Relaxed structures: P63/mcm Hf5Si3(10-10) on P63mc AlN(11-20)

2 cells of Hf5Si3(10-10) on 3 of AlN(11-20), with [0001] along [1-100]; the film is strained by −1.5% and −5.0% in the plane and +2.1% along its normal. The learned potential PET-MAD placed the film on the substrate, for up to three pairs of terminations. DFT then relaxed up to 6 Å on each side of the interface, with the rest of the substrate held and the rest of the film rigid, and the same atoms of each slab alone.

The interface (72 Al, 40 Hf, 72 N and 24 Si atoms), relaxed in r2SCAN+rVV10:
208
Lattice="0 5.3721 0 -14.9154 0 0 0 0 44.8" pbc="T T F"
N -11.808 0.896 6.834
N -6.837 0.896 6.834
N -1.865 0.896 6.834
N -14.293 4.478 6.835
N -9.321 4.478 6.835
N -4.349 4.478 6.835
Al -10.046 0.734 7.005
Al -5.074 0.734 7.005
Al -0.102 0.734 7.005
Al -12.53 4.64 7.002
Al -7.559 4.64 7.002
Al -2.587 4.64 7.002
Al -12.428 1.804 8.317
Al -7.456 1.804 8.317
Al -2.484 1.804 8.317
Al -9.943 3.568 8.316
Al -4.971 3.568 8.316
Al 0.001 3.568 8.316
N -14.324 1.79 8.355
N -9.353 1.79 8.355
N -4.381 1.79 8.355
N -11.838 3.582 8.353
N -6.867 3.582 8.353
N -1.895 3.582 8.353
N -11.853 0.905 9.91
Al -9.953 0.891 9.929
N -6.881 0.905 9.91
Al -4.981 0.891 9.929
N -1.909 0.905 9.91
Al -0.009 0.891 9.929
N -14.338 4.468 9.91
Al -12.438 4.482 9.928
N -9.366 4.468 9.91
Al -7.466 4.482 9.928
N -4.395 4.468 9.91
Al -2.494 4.482 9.928
N -14.333 1.79 11.463
Al -12.438 1.794 11.465
N -9.361 1.79 11.463
Al -7.466 1.794 11.465
N -4.39 1.79 11.463
Al -2.494 1.794 11.465
N -11.848 3.582 11.462
Al -9.952 3.579 11.464
N -6.876 3.582 11.462
Al -4.98 3.579 11.464
N -1.904 3.582 11.462
Al -0.009 3.579 11.464
N -11.849 0.895 13.011
Al -9.952 0.895 13.011
N -6.878 0.895 13.011
Al -4.98 0.895 13.011
N -1.906 0.895 13.011
Al -0.008 0.895 13.011
N -14.335 4.477 13.011
Al -12.438 4.477 13.011
N -9.364 4.477 13.011
Al -7.466 4.477 13.011
N -4.392 4.477 13.011
Al -2.494 4.477 13.011
N -14.335 1.791 14.562
Al -12.438 1.791 14.562
N -9.364 1.791 14.562
Al -7.466 1.791 14.562
N -4.392 1.791 14.562
Al -2.494 1.791 14.562
N -11.849 3.581 14.562
Al -9.952 3.581 14.562
N -6.878 3.581 14.562
Al -4.98 3.581 14.562
N -1.906 3.581 14.562
Al -0.008 3.581 14.562
N -11.849 0.895 16.113
Al -9.952 0.895 16.113
N -6.878 0.895 16.113
Al -4.98 0.895 16.113
N -1.906 0.895 16.113
Al -0.008 0.895 16.113
N -14.335 4.477 16.113
Al -12.438 4.477 16.113
N -9.364 4.477 16.113
Al -7.466 4.477 16.113
N -4.392 4.477 16.113
Al -2.494 4.477 16.113
N -14.335 1.791 17.663
Al -12.438 1.791 17.663
N -9.364 1.791 17.663
Al -7.466 1.791 17.663
N -4.392 1.791 17.663
Al -2.494 1.791 17.663
N -11.849 3.581 17.663
Al -9.952 3.581 17.663
N -6.878 3.581 17.663
Al -4.98 3.581 17.663
N -1.906 3.581 17.663
Al -0.008 3.581 17.663
N -11.849 0.921 19.226
Al -9.952 0.925 19.216
N -6.878 0.901 19.226
Al -4.981 0.874 19.218
N -1.906 0.864 19.199
Al -0.008 0.889 19.21
Al -2.495 4.447 19.216
N -14.336 4.471 19.226
Al -12.439 4.498 19.218
N -9.364 4.508 19.199
Al -7.465 4.483 19.21
N -4.392 4.451 19.226
Al -2.495 1.725 20.747
N -9.365 1.862 20.747
N -1.907 3.51 20.747
Al -9.953 3.647 20.748
N -4.394 1.729 20.798
N -14.334 1.785 20.755
Al -12.444 1.845 20.766
Al -7.467 1.803 20.787
Al -4.987 3.527 20.766
N -11.851 3.643 20.798
N -6.876 3.587 20.755
Al -0.009 3.569 20.787
N -1.867 0.741 22.26
Al -5.003 0.799 22.348
Al -14.888 0.881 22.315
N -11.852 0.99 22.331
Al -9.968 1.027 22.311
Al -2.511 4.345 22.31
N -4.395 4.381 22.331
Al -7.43 4.49 22.315
Al -12.46 4.573 22.348
N -9.325 4.631 22.26
N -6.884 0.904 22.355
N -14.341 4.468 22.355
Al -2.497 1.593 23.721
Al -9.955 3.78 23.722
N -14.3 1.835 23.791
N -9.406 2.009 23.797
N -1.948 3.363 23.797
N -6.842 3.537 23.791
N -4.341 1.606 23.917
Al -12.403 1.937 23.901
Al -4.945 3.435 23.901
N -11.799 3.765 23.916
Al -7.499 1.761 23.961
Al -0.041 3.61 23.961
Hf -4.477 0.427 25.774
Hf -14.566 1.37 25.832
Hf -7.108 4 25.833
Hf -11.935 4.943 25.774
Hf -9.858 2.095 25.876
Hf -2.401 3.275 25.876
Si -1.985 0.41 26.767
Hf -7.129 1.325 26.829
Hf -14.587 4.045 26.829
Si -9.443 4.96 26.767
Si -12.374 2.383 26.919
Si -4.917 2.988 26.92
Si -13.139 0.195 28.324
Si -1.177 2.531 28.335
Si -8.634 2.839 28.334
Si -5.681 5.173 28.323
Hf -3.551 1.432 28.738
Hf -11.008 3.938 28.74
Hf -10.781 1.248 28.756
Hf -3.324 4.122 28.759
Hf -0.652 0.004 29.326
Hf -8.11 5.366 29.326
Hf -13.7 2.686 29.405
Hf -6.242 2.682 29.406
Si -10.101 0.006 31.078
Si -2.643 0.006 31.078
Si -11.668 2.681 31.077
Hf -8.925 2.686 31.079
Si -4.21 2.681 31.077
Hf -1.468 2.686 31.079
Hf -12.842 5.369 31.077
Hf -5.385 5.369 31.077
Hf -13.647 2.684 32.85
Hf -6.189 2.684 32.85
Hf -8.121 5.37 32.852
Hf -0.663 5.37 32.852
Hf -10.883 1.342 33.357
Hf -3.425 1.342 33.357
Hf -10.884 4.029 33.356
Hf -3.426 4.029 33.356
Si -13.164 0 33.794
Si -5.706 0 33.794
Si -8.604 2.687 33.795
Si -1.147 2.687 33.795
Si -12.324 2.685 35.276
Si -4.866 2.685 35.276
Si -9.445 5.37 35.276
Si -1.987 5.37 35.276
Hf -14.613 1.341 35.712
Hf -7.155 1.341 35.712
Hf -14.613 4.027 35.715
Hf -7.155 4.027 35.715
Hf -9.919 2.685 36.285
Hf -2.462 2.685 36.285
Hf -11.851 5.371 36.285
Hf -4.393 5.371 36.285
Hf -12.697 2.687 37.885
Hf -5.239 2.687 37.885
Hf -9.074 5.371 37.888
Hf -1.616 5.371 37.888
Si -13.835 0.002 38.017
Si -6.377 0.002 38.017
Si -7.936 2.68 38.015
Si -0.478 2.68 38.015

The strained slab of P63/mcm Hf5Si3(10-10) alone (40 Hf and 24 Si atoms), relaxed in r2SCAN+rVV10:
64
Lattice="0 5.3721 0 -14.9154 0 0 0 0 25.6" pbc="T T F"
Hf -9.85 2.683 6.788
Hf -2.392 2.683 6.788
Hf -11.925 5.37 6.788
Hf -4.467 5.37 6.788
Hf -14.616 1.339 7.24
Hf -7.158 1.339 7.24
Hf -14.617 4.025 7.24
Hf -7.159 4.025 7.24
Si -12.313 2.684 7.619
Si -4.856 2.684 7.619
Si -9.461 5.369 7.618
Si -2.004 5.369 7.618
Si -8.596 2.683 9.173
Si -1.139 2.683 9.173
Si -13.178 5.368 9.173
Si -5.72 5.368 9.173
Hf -10.887 1.34 9.579
Hf -3.43 1.34 9.579
Hf -10.887 4.026 9.582
Hf -3.429 4.026 9.582
Hf -13.649 2.683 10.122
Hf -6.191 2.683 10.122
Hf -8.126 5.369 10.122
Hf -0.668 5.369 10.122
Si -10.104 0.004 11.878
Si -2.646 0.004 11.878
Si -11.671 2.679 11.877
Hf -8.928 2.683 11.879
Si -4.213 2.679 11.877
Hf -1.47 2.683 11.879
Hf -12.845 5.366 11.878
Hf -5.388 5.366 11.878
Hf -13.65 2.682 13.65
Hf -6.192 2.682 13.65
Hf -8.123 5.367 13.652
Hf -0.666 5.367 13.652
Hf -10.886 1.34 14.157
Hf -3.428 1.34 14.157
Hf -10.887 4.026 14.156
Hf -3.429 4.026 14.156
Si -8.607 2.684 14.595
Si -1.15 2.684 14.595
Si -13.167 5.37 14.594
Si -5.709 5.37 14.594
Si -12.327 2.683 16.076
Si -4.869 2.683 16.076
Si -9.448 5.368 16.076
Si -1.99 5.368 16.076
Hf -14.616 1.339 16.512
Hf -7.158 1.339 16.512
Hf -14.616 4.024 16.515
Hf -7.158 4.024 16.515
Hf -9.922 2.682 17.085
Hf -2.465 2.682 17.085
Hf -11.853 5.368 17.085
Hf -4.396 5.368 17.085
Hf -12.7 2.685 18.685
Hf -5.242 2.685 18.685
Hf -9.077 5.369 18.688
Hf -1.619 5.369 18.688
Si -7.938 2.678 18.815
Si -0.481 2.678 18.815
Si -13.838 5.371 18.817
Si -6.38 5.371 18.817

The interface (72 Al, 40 Hf, 72 N and 24 Si atoms), relaxed in r2SCAN+rVV10:
208
Lattice="0 5.3721 0 -14.9154 0 0 0 0 44.8" pbc="T T F"
N -11.808 0.896 6.777
N -6.837 0.896 6.777
N -1.865 0.896 6.777
N -14.293 4.478 6.778
N -9.321 4.478 6.778
N -4.349 4.478 6.778
Al -10.046 0.734 6.948
Al -5.074 0.734 6.948
Al -0.102 0.734 6.948
Al -12.53 4.64 6.945
Al -7.559 4.64 6.945
Al -2.587 4.64 6.945
N -14.324 1.79 8.297
Al -12.428 1.804 8.26
N -9.353 1.79 8.297
Al -7.456 1.804 8.26
N -4.381 1.79 8.297
Al -2.484 1.804 8.26
N -11.838 3.582 8.296
Al -9.943 3.568 8.259
N -6.867 3.582 8.296
Al -4.971 3.568 8.259
N -1.895 3.582 8.296
Al 0.001 3.568 8.259
N -11.853 0.905 9.853
Al -9.953 0.891 9.872
N -6.881 0.905 9.853
Al -4.981 0.891 9.872
N -1.909 0.905 9.853
Al -0.009 0.891 9.872
N -14.338 4.468 9.852
Al -12.438 4.482 9.871
N -9.366 4.468 9.852
Al -7.466 4.482 9.871
N -4.395 4.468 9.852
Al -2.494 4.482 9.871
N -14.333 1.79 11.405
Al -12.438 1.794 11.407
N -9.361 1.79 11.405
Al -7.466 1.794 11.407
N -4.39 1.79 11.405
Al -2.494 1.794 11.407
N -11.848 3.582 11.405
Al -9.952 3.579 11.407
N -6.876 3.582 11.405
Al -4.98 3.579 11.407
N -1.904 3.582 11.405
Al -0.009 3.579 11.407
N -11.849 0.895 12.954
Al -9.952 0.895 12.954
N -6.878 0.895 12.954
Al -4.98 0.895 12.954
N -1.906 0.895 12.954
Al -0.008 0.895 12.954
N -14.335 4.477 12.954
Al -12.438 4.477 12.954
N -9.364 4.477 12.954
Al -7.466 4.477 12.954
N -4.392 4.477 12.954
Al -2.494 4.477 12.954
N -14.335 1.791 14.505
Al -12.438 1.791 14.505
N -9.364 1.791 14.505
Al -7.466 1.791 14.505
N -4.392 1.791 14.505
Al -2.494 1.791 14.505
N -11.849 3.581 14.505
Al -9.952 3.581 14.505
N -6.878 3.581 14.505
Al -4.98 3.581 14.505
N -1.906 3.581 14.505
Al -0.008 3.581 14.505
N -11.849 0.895 16.055
Al -9.952 0.895 16.055
N -6.878 0.895 16.055
Al -4.98 0.895 16.055
N -1.906 0.895 16.055
Al -0.008 0.895 16.055
N -14.335 4.477 16.055
Al -12.438 4.477 16.055
N -9.364 4.477 16.055
Al -7.466 4.477 16.055
N -4.392 4.477 16.055
Al -2.494 4.477 16.055
N -14.335 1.791 17.606
Al -12.438 1.791 17.606
N -9.364 1.791 17.606
Al -7.466 1.791 17.606
N -4.392 1.791 17.606
Al -2.494 1.791 17.606
N -11.849 3.581 17.606
Al -9.952 3.581 17.606
N -6.878 3.581 17.606
Al -4.98 3.581 17.606
N -1.906 3.581 17.606
Al -0.008 3.581 17.606
Al -4.978 0.887 19.147
N -9.361 4.488 19.146
N -11.853 0.901 19.17
Al -9.957 0.905 19.162
N -6.877 0.897 19.154
N -1.901 0.892 19.154
Al -0.004 0.897 19.163
N -14.342 4.472 19.173
Al -12.445 4.48 19.157
Al -7.464 4.481 19.154
N -4.383 4.471 19.151
Al -2.483 4.471 19.172
N -14.329 1.79 20.718
Al -12.435 1.799 20.733
N -9.368 1.815 20.715
Al -7.47 1.804 20.69
N -4.39 1.772 20.695
Al -2.494 1.779 20.701
N -11.856 3.595 20.712
Al -9.961 3.602 20.682
N -6.867 3.588 20.705
Al -4.967 3.563 20.687
N -1.906 3.571 20.741
Al -0.012 3.577 20.739
N -6.88 0.9 22.238
Al -4.99 0.853 22.23
N -1.89 0.874 22.241
Al -12.474 4.502 22.25
N -9.334 4.53 22.203
N -4.362 4.458 22.233
N -11.83 0.892 22.291
Al -9.95 0.931 22.291
Al -0.004 0.898 22.27
N -14.351 4.485 22.306
Al -7.453 4.496 22.262
Al -2.462 4.452 22.337
N -4.404 1.74 23.727
N -14.245 1.826 23.74
Al -7.494 1.844 23.725
Al -2.525 1.776 23.736
Al -4.983 3.506 23.689
N -11.841 3.563 23.705
Al -9.974 3.621 23.66
N -9.367 1.852 23.833
N -6.84 3.591 23.77
Al -12.365 1.769 23.881
Al -14.906 3.607 23.911
N -1.866 3.563 23.91
Si -14.494 1.256 25.463
Si -11.792 3.984 25.496
Hf -4.524 1.324 25.828
Hf -6.769 3.846 25.94
Si -4.201 4.047 25.937
Si -7.087 1.105 25.98
Hf -1.821 5.232 25.961
Hf -9.437 2.507 26.061
Hf -9.475 5.248 26.115
Hf -1.827 2.604 26.219
Hf -14.042 3.97 26.845
Hf -12.213 1.242 26.852
Si -2.822 1.177 28.32
Si -8.496 3.914 28.326
Si -10.116 1.238 28.412
Hf -14.904 1.281 28.397
Hf -11.312 3.92 28.383
Si -1.217 4.044 28.41
Hf -7.351 1.251 28.523
Hf -3.98 3.906 28.499
Hf -12.143 1.245 30.189
Hf -4.703 1.24 30.223
Hf -14.093 3.947 30.187
Hf -6.62 3.935 30.22
Hf -9.378 2.588 30.68
Hf -1.941 2.594 30.651
Hf -9.378 5.274 30.685
Hf -1.945 5.282 30.706
Si -14.562 1.252 31.153
Si -7.104 1.252 31.153
Si -11.674 3.933 31.152
Si -4.217 3.933 31.152
Si -10.833 1.25 32.653
Si -3.376 1.25 32.653
Si -7.946 3.932 32.652
Si -0.488 3.932 32.652
Hf -13.118 2.59 33.085
Hf -5.661 2.59 33.085
Hf -13.117 5.276 33.083
Hf -5.66 5.276 33.083
Hf -8.418 1.247 33.585
Hf -0.961 1.247 33.585
Hf -10.361 3.933 33.586
Hf -2.903 3.933 33.586
Hf -11.12 1.248 35.337
Hf -3.663 1.248 35.337
Hf -7.662 3.932 35.335
Hf -0.205 3.932 35.335
Si -13.915 1.246 35.385
Si -6.457 1.246 35.385
Si -12.325 3.934 35.385
Si -4.867 3.934 35.385
Hf -8.409 1.249 37.232
Hf -0.951 1.249 37.232
Hf -10.375 3.935 37.233
Hf -2.917 3.935 37.233
Hf -13.124 2.59 37.674
Hf -5.666 2.59 37.674
Hf -13.119 5.275 37.675
Hf -5.662 5.275 37.675
Si -10.855 1.252 38.088
Si -3.398 1.252 38.088
Si -7.93 3.938 38.086
Si -0.473 3.938 38.086

The strained slab of P63/mcm Hf5Si3(10-10) alone (40 Hf and 24 Si atoms), relaxed in r2SCAN+rVV10:
64
Lattice="0 5.3721 0 -14.9154 0 0 0 0 25.6" pbc="T T F"
Si -14.536 1.279 6.576
Si -7.078 1.28 6.577
Si -11.606 3.964 6.575
Si -4.148 3.965 6.575
Hf -1.885 2.622 7.05
Hf -9.341 5.307 7.049
Hf -1.884 5.307 7.05
Hf -9.343 2.622 7.051
Hf -12.101 1.279 7.478
Hf -4.644 1.278 7.478
Hf -14.04 3.965 7.478
Hf -6.582 3.965 7.478
Hf -14.798 1.279 9.335
Si -10.146 1.277 9.304
Hf -7.34 1.28 9.335
Si -2.688 1.278 9.304
Hf -11.344 3.964 9.334
Si -8.538 3.967 9.304
Hf -3.886 3.964 9.335
Si -1.08 3.965 9.304
Hf -12.103 1.278 11.104
Hf -4.645 1.278 11.104
Hf -14.038 3.966 11.103
Hf -6.581 3.966 11.103
Hf -9.342 2.621 11.587
Hf -1.884 2.621 11.588
Hf -9.341 5.308 11.59
Hf -1.883 5.308 11.589
Si -14.514 1.282 12.052
Si -7.056 1.282 12.052
Si -11.626 3.963 12.05
Si -4.169 3.963 12.05
Si -10.785 1.28 13.552
Si -3.328 1.28 13.552
Si -7.898 3.962 13.551
Si -0.44 3.962 13.551
Hf -13.07 2.62 13.984
Hf -5.613 2.62 13.984
Hf -13.069 5.306 13.982
Hf -5.612 5.306 13.982
Hf -8.37 1.278 14.483
Hf -0.913 1.278 14.483
Hf -10.313 3.964 14.484
Hf -2.855 3.964 14.484
Hf -11.073 1.278 16.236
Hf -3.615 1.278 16.236
Hf -7.615 3.962 16.234
Hf -0.157 3.962 16.234
Si -13.867 1.276 16.284
Si -6.409 1.276 16.284
Si -12.277 3.965 16.284
Si -4.819 3.965 16.284
Hf -8.361 1.279 18.131
Hf -0.904 1.279 18.131
Hf -10.327 3.965 18.132
Hf -2.869 3.965 18.132
Hf -13.076 2.621 18.573
Hf -5.619 2.621 18.573
Hf -13.072 5.306 18.574
Hf -5.614 5.306 18.574
Si -10.807 1.282 18.986
Si -3.35 1.282 18.986
Si -7.883 3.968 18.984
Si -0.425 3.968 18.984

The interface (72 Al, 40 Hf, 72 N and 24 Si atoms), relaxed in r2SCAN+rVV10:
208
Lattice="0 5.3721 0 -14.9154 0 0 0 0 44.8" pbc="T T F"
N -11.808 0.896 6.88
N -6.837 0.896 6.88
N -1.865 0.896 6.88
N -14.293 4.478 6.881
N -9.321 4.478 6.881
N -4.349 4.478 6.881
Al -12.53 4.64 7.048
Al -7.559 4.64 7.048
Al -2.587 4.64 7.048
Al -10.046 0.734 7.052
Al -5.074 0.734 7.052
Al -0.102 0.734 7.052
N -14.324 1.79 8.401
Al -12.428 1.804 8.364
N -9.353 1.79 8.401
Al -7.456 1.804 8.364
N -4.381 1.79 8.401
Al -2.484 1.804 8.364
N -11.838 3.582 8.399
Al -9.943 3.568 8.363
N -6.867 3.582 8.399
Al -4.971 3.568 8.363
N -1.895 3.582 8.399
Al 0.001 3.568 8.363
N -11.853 0.905 9.957
Al -9.953 0.891 9.976
N -6.881 0.905 9.957
Al -4.981 0.891 9.976
N -1.909 0.905 9.957
Al -0.009 0.891 9.976
N -14.338 4.468 9.956
Al -12.438 4.482 9.975
N -9.366 4.468 9.956
Al -7.466 4.482 9.975
N -4.395 4.468 9.956
Al -2.494 4.482 9.975
N -14.333 1.79 11.509
Al -12.438 1.794 11.511
N -9.361 1.79 11.509
Al -7.466 1.794 11.511
N -4.39 1.79 11.509
Al -2.494 1.794 11.511
N -11.848 3.582 11.508
Al -9.952 3.579 11.511
N -6.876 3.582 11.508
Al -4.98 3.579 11.511
N -1.904 3.582 11.508
Al -0.009 3.579 11.511
N -11.849 0.895 13.057
Al -9.952 0.895 13.057
N -6.878 0.895 13.057
Al -4.98 0.895 13.057
N -1.906 0.895 13.057
Al -0.008 0.895 13.057
N -14.335 4.477 13.057
Al -12.438 4.477 13.057
N -9.364 4.477 13.057
Al -7.466 4.477 13.057
N -4.392 4.477 13.057
Al -2.494 4.477 13.057
N -14.335 1.791 14.608
Al -12.438 1.791 14.608
N -9.364 1.791 14.608
Al -7.466 1.791 14.608
N -4.392 1.791 14.608
Al -2.494 1.791 14.608
N -11.849 3.581 14.608
Al -9.952 3.581 14.608
N -6.878 3.581 14.608
Al -4.98 3.581 14.608
N -1.906 3.581 14.608
Al -0.008 3.581 14.608
N -11.849 0.895 16.159
Al -9.952 0.895 16.159
N -6.878 0.895 16.159
Al -4.98 0.895 16.159
N -1.906 0.895 16.159
Al -0.008 0.895 16.159
N -14.335 4.477 16.159
Al -12.438 4.477 16.159
N -9.364 4.477 16.159
Al -7.466 4.477 16.159
N -4.392 4.477 16.159
Al -2.494 4.477 16.159
N -14.335 1.791 17.71
Al -12.438 1.791 17.71
N -9.364 1.791 17.71
Al -7.466 1.791 17.71
N -4.392 1.791 17.71
Al -2.494 1.791 17.71
N -11.849 3.581 17.71
Al -9.952 3.581 17.71
N -6.878 3.581 17.71
Al -4.98 3.581 17.71
N -1.906 3.581 17.71
Al -0.008 3.581 17.71
N -6.878 0.888 19.227
Al -4.977 0.89 19.239
Al -7.485 4.481 19.242
N -4.379 4.483 19.236
Al -14.909 0.896 19.272
N -11.862 0.903 19.287
Al -9.97 0.898 19.277
N -1.892 0.898 19.27
N -14.33 4.47 19.275
Al -12.434 4.472 19.287
N -9.381 4.472 19.28
Al -2.477 4.479 19.264
Al -7.495 1.803 20.735
Al -4.992 3.568 20.745
N -14.341 1.777 20.846
N -9.385 1.777 20.845
N -4.364 1.806 20.763
Al -2.479 1.801 20.82
Al -14.9 3.583 20.841
N -6.885 3.576 20.778
N -1.883 3.587 20.822
Al -12.434 1.786 20.865
N -11.866 3.597 20.873
Al -9.965 3.578 20.852
N -6.799 0.886 22.183
Al -4.942 0.875 22.264
Al -7.444 4.528 22.304
N -4.397 4.475 22.254
N -1.987 0.89 22.414
Al -0.082 0.9 22.398
N -14.347 4.492 22.425
N -9.313 4.466 22.401
Al -2.533 4.464 22.354
N -11.836 0.911 22.459
Al -9.911 0.884 22.47
Al -12.41 4.486 22.484
Al -7.196 1.845 23.67
Al -4.943 3.636 23.81
N -6.798 3.673 23.832
N -9.052 1.73 23.915
N -4.553 1.758 23.899
N -14.495 1.85 23.897
Al -12.575 1.862 23.921
N -11.642 3.536 23.947
Al -9.725 3.46 23.946
N -2.096 3.57 23.942
Al -0.192 3.613 23.912
Al -2.629 1.697 24.052
Si -5.401 1.175 25.524
Si -6.912 4.097 25.63
Hf -3.135 4.075 25.776
Hf -8.328 1.265 25.942
Hf -0.255 1.35 25.974
Hf -11.564 3.939 26.043
Si -14.22 4.132 26.128
Si -12.455 1.167 26.197
Hf -3.125 1.335 27.489
Hf -8.741 3.964 27.576
Hf -10.594 1.29 27.897
Hf -5.922 2.642 27.859
Hf -1.199 3.996 27.865
Hf -5.887 5.338 27.985
Hf -13.38 2.646 28.283
Hf -13.387 5.335 28.365
Si -3.673 3.975 28.568
Si -8.131 1.31 28.659
Si -0.779 1.317 28.685
Si -11.076 3.977 28.733
Si -4.505 1.325 30.037
Si -7.324 3.975 30.031
Si -11.915 1.315 30.24
Si -14.831 3.975 30.242
Hf -9.603 2.644 30.621
Hf -2.225 2.652 30.596
Hf -9.602 5.334 30.618
Hf -2.233 5.332 30.585
Hf -14.339 1.303 31.113
Hf -6.882 1.303 31.113
Hf -12.408 3.989 31.115
Hf -4.95 3.989 31.115
Hf -11.603 1.301 32.887
Si -8.862 1.31 32.887
Hf -4.145 1.301 32.887
Si -1.404 1.31 32.887
Si -10.428 3.985 32.887
Hf -7.686 3.99 32.888
Si -2.971 3.985 32.887
Hf -0.228 3.99 32.888
Hf -14.336 1.301 34.63
Hf -6.878 1.301 34.63
Hf -12.412 3.989 34.629
Hf -4.955 3.989 34.629
Hf -9.645 2.646 35.17
Hf -2.187 2.646 35.17
Hf -9.646 5.332 35.171
Hf -2.188 5.332 35.171
Si -11.935 1.307 35.582
Si -4.478 1.307 35.582
Si -14.812 3.99 35.583
Si -7.355 3.99 35.583
Si -8.205 1.304 37.109
Si -0.747 1.304 37.109
Si -11.084 3.99 37.109
Si -3.626 3.99 37.109
Hf -13.373 2.645 37.519
Hf -5.916 2.645 37.519
Hf -13.374 5.331 37.517
Hf -5.917 5.331 37.517
Hf -10.656 1.306 37.981
Hf -3.198 1.306 37.981
Hf -8.634 3.99 37.982
Hf -1.176 3.99 37.982

The strained slab of P63/mcm Hf5Si3(10-10) alone (40 Hf and 24 Si atoms), relaxed in r2SCAN+rVV10:
64
Lattice="0 5.3721 0 -14.9154 0 0 0 0 25.6" pbc="T T F"
Si -12.632 1.317 6.757
Si -5.174 1.323 6.757
Si -14.176 4.016 6.757
Si -6.718 4.01 6.757
Hf -7.871 1.323 6.891
Hf -0.413 1.326 6.892
Hf -11.479 4.007 6.892
Hf -4.022 4.01 6.892
Hf -10.632 1.322 8.499
Hf -3.174 1.323 8.499
Hf -8.718 4.009 8.5
Hf -1.26 4.01 8.5
Hf -13.404 2.666 9.063
Hf -5.947 2.666 9.065
Hf -13.403 5.352 9.068
Hf -5.946 5.352 9.065
Si -8.236 1.322 9.511
Si -0.779 1.323 9.511
Si -11.114 4.008 9.512
Si -3.656 4.009 9.512
Si -11.957 1.325 10.994
Si -4.499 1.323 10.994
Si -14.85 4.009 10.995
Si -7.392 4.011 10.995
Hf -9.674 2.667 11.436
Hf -2.217 2.667 11.436
Hf -9.676 5.353 11.438
Hf -2.217 5.353 11.438
Hf -14.37 1.323 11.949
Hf -6.912 1.323 11.949
Hf -12.438 4.01 11.951
Hf -4.98 4.01 11.951
Hf -11.633 1.321 13.724
Si -8.892 1.33 13.724
Hf -4.175 1.321 13.724
Si -1.434 1.33 13.724
Si -10.459 4.005 13.723
Hf -7.716 4.01 13.725
Si -3.001 4.005 13.723
Hf -0.258 4.01 13.725
Hf -14.366 1.321 15.466
Hf -6.909 1.321 15.466
Hf -12.442 4.009 15.466
Hf -4.985 4.009 15.466
Hf -9.675 2.667 16.006
Hf -2.217 2.667 16.006
Hf -9.676 5.353 16.007
Hf -2.218 5.353 16.007
Si -11.966 1.327 16.418
Si -4.508 1.327 16.418
Si -14.843 4.011 16.42
Si -7.385 4.011 16.42
Si -8.235 1.325 17.946
Si -0.778 1.325 17.946
Si -11.114 4.01 17.946
Si -3.656 4.01 17.946
Hf -13.404 2.665 18.355
Hf -5.946 2.665 18.355
Hf -13.404 5.351 18.353
Hf -5.947 5.351 18.353
Hf -10.686 1.327 18.818
Hf -3.228 1.327 18.818
Hf -8.664 4.011 18.819
Hf -1.206 4.011 18.819
